Relaxed structures: Ni(111) on Ta-ended TaN(0001) (ε-TaN structure)

The metal film is strained to fit the substrate, and the learned potential PET-MAD placed it. DFT then relaxed the substrate's upper half and the film's two nearest planes, with the rest of the film rigid.

The substrate's slab alone (27 N and 27 Ta atoms), relaxed in r2SCAN+rVV10:
54
Lattice="-7.7835 -4.4938 0 0 -8.9876 0 0 0 26.0111" pbc="T T F"
N -6.156 -10.662 5.515
Ta -5.189 -8.988 5.5
N -3.256 -8.988 5.515
N -6.156 -7.314 5.515
N -0.967 -7.314 5.515
N -3.562 -6.168 5.515
N -5.851 -4.494 5.515
Ta -2.595 -4.494 5.5
N -0.662 -4.494 5.515
N -3.561 -2.82 5.515
N -0.967 -1.675 5.515
Ta 0 0 5.5
Ta -2.595 -7.49 6.701
Ta -5.189 -5.992 6.701
Ta 0 -5.992 6.701
Ta -5.189 -2.996 6.701
Ta 0 -2.996 6.701
Ta -2.595 -1.498 6.701
N -6.208 -10.752 8.281
Ta -5.189 -8.988 8.281
N -3.151 -8.988 8.281
N -6.208 -7.223 8.281
N -1.019 -7.223 8.281
N -3.613 -6.259 8.281
N -5.746 -4.494 8.281
Ta -2.595 -4.494 8.281
N -0.557 -4.494 8.281
N -3.613 -2.729 8.281
N -1.019 -1.765 8.281
Ta 0 0 8.281
Ta -2.595 -7.49 9.713
Ta -5.189 -5.992 9.713
Ta 0 -5.992 9.713
Ta -5.189 -2.996 9.713
Ta 0 -2.996 9.713
Ta -2.595 -1.498 9.713
N -6.204 -10.745 11.166
Ta -5.189 -8.988 11.212
N -3.16 -8.988 11.165
N -6.204 -7.231 11.165
N -1.015 -7.231 11.165
N -3.609 -6.251 11.166
N -5.755 -4.494 11.165
Ta -2.595 -4.494 11.212
N -0.566 -4.494 11.165
N -3.609 -2.737 11.165
N -1.015 -1.757 11.166
Ta 0 0 11.212
Ta -2.594 -7.489 12.58
Ta -5.19 -5.991 12.58
Ta -0.001 -5.991 12.58
Ta -5.189 -2.996 12.58
Ta 0 -2.996 12.58
Ta -2.595 -1.498 12.58

The strained film alone (52 Ni atoms), relaxed in r2SCAN+rVV10:
52
Lattice="-7.7835 -4.4938 0 0 -8.9876 0 0 0 26.0111" pbc="T T F"
Ni -6.518 -12.546 14.959
Ni -4.722 -10.818 14.959
Ni -7.117 -10.127 14.959
Ni -2.925 -9.089 14.959
Ni -5.32 -8.398 14.959
Ni -7.715 -7.707 14.959
Ni -1.129 -7.361 14.959
Ni -3.524 -6.67 14.959
Ni -5.919 -5.978 14.959
Ni -1.728 -4.941 14.959
Ni -4.123 -4.25 14.959
Ni -2.327 -2.522 14.959
Ni -0.531 -0.793 14.959
Ni -7.516 -11.51 16.921
Ni -3.325 -10.473 16.921
Ni -5.72 -9.781 16.921
Ni -1.529 -8.744 16.921
Ni -3.923 -8.053 16.921
Ni -6.318 -7.361 16.921
Ni -2.127 -6.324 16.921
Ni -4.522 -5.633 16.921
Ni -6.917 -4.942 16.921
Ni -0.331 -4.596 16.921
Ni -2.726 -3.905 16.921
Ni -5.121 -3.213 16.921
Ni -0.93 -2.176 16.921
Ni -6.12 -11.165 18.893
Ni -4.324 -9.437 18.893
Ni -6.719 -8.745 18.893
Ni -0.133 -8.4 18.893
Ni -2.527 -7.708 18.893
Ni -4.922 -7.017 18.893
Ni -7.317 -6.326 18.893
Ni -0.731 -5.98 18.893
Ni -3.126 -5.289 18.893
Ni -5.521 -4.597 18.893
Ni -1.33 -3.56 18.893
Ni -3.725 -2.869 18.893
Ni -1.929 -1.14 18.893
Ni -6.519 -12.548 20.894
Ni -4.723 -10.819 20.894
Ni -7.118 -10.128 20.894
Ni -2.927 -9.091 20.894
Ni -5.322 -8.4 20.894
Ni -7.716 -7.708 20.894
Ni -1.13 -7.363 20.894
Ni -3.525 -6.671 20.894
Ni -5.92 -5.98 20.894
Ni -1.729 -4.943 20.894
Ni -4.124 -4.252 20.894
Ni -2.328 -2.523 20.894
Ni -0.532 -0.795 20.894
